Relaxed point defects in HfIn2Y6N9 (P-31m)

Each is one defect in a periodic cell, named by the atoms that it adds and removes. Nearby atoms may have rearranged, and its site needn't be the most stable one. Unless it was free, the lattice is the bulk crystal's, which may come from another functional.

One interstitial H atom (HHf3In6N27Y18), relaxed in r2SCAN with the lattice free:
55
Lattice="-2.9417 -5.0951 8.2921 -5.8969 -0.0146 -8.306 2.9358 -5.1142 -8.3061" pbc="T T T"
N -2.958 -5.126 -12.462
Y -4.92 -8.524 -11.065
Y 0.963 -5.124 -11.062
Y -4.917 -1.729 -11.062
N -3.896 -6.75 -9.608
N -1.089 -5.117 -9.613
N -3.885 -3.502 -9.613
Hf -2.953 -5.117 -8.313
In -0.006 -3.42 -8.3
In -2.957 -1.716 -8.3
N -4.963 -8.598 -7.036
N -2.022 -6.736 -7.027
N -4.821 -5.12 -7.027
N 1.067 -5.119 -7.031
N -2.016 -3.494 -7.021
N -4.965 -1.636 -7.031
Y -0.985 -5.107 -5.572
Y -3.928 -3.407 -5.572
Y -3.937 -6.821 -5.532
N -2.881 -8.641 -4.228
N -6.041 -6.817 -4.228
N -0.005 -6.811 -4.159
N -2.877 -4.984 -4.215
N -5.894 -3.411 -4.159
N -0.004 -3.411 -4.159
N -2.95 -1.71 -4.159
H -3.933 -6.814 -3.473
Y -4.899 -8.487 -2.777
Y -2.011 -6.821 -2.775
Y -4.9 -5.153 -2.775
Y -1.963 -3.403 -2.761
Y 0.968 -5.111 -2.748
Y -4.908 -1.718 -2.748
N -0.945 -8.582 -1.316
N -6.958 -5.11 -1.316
N -1.081 -5.121 -1.306
N -3.892 -3.498 -1.306
N -0.937 -1.624 -1.29
N -3.884 -6.729 -1.164
In -0.005 -6.806 -0.011
Hf -2.958 -5.125 -0.025
In -5.89 -3.408 -0.011
In -0.008 -3.401 -0.009
In -2.94 -1.708 -0.009
N -2.002 -6.73 1.295
N -4.826 -5.099 1.295
N -1.996 -3.46 1.278
Y -0.99 -8.49 2.721
Y -3.929 -6.807 2.721
Y -6.855 -5.104 2.721
Y -0.978 -5.104 2.723
Y -3.929 -3.4 2.723
Y -0.98 -1.699 2.74
N -2.943 -5.099 4.136
Hf -2.938 -5.091 8.284
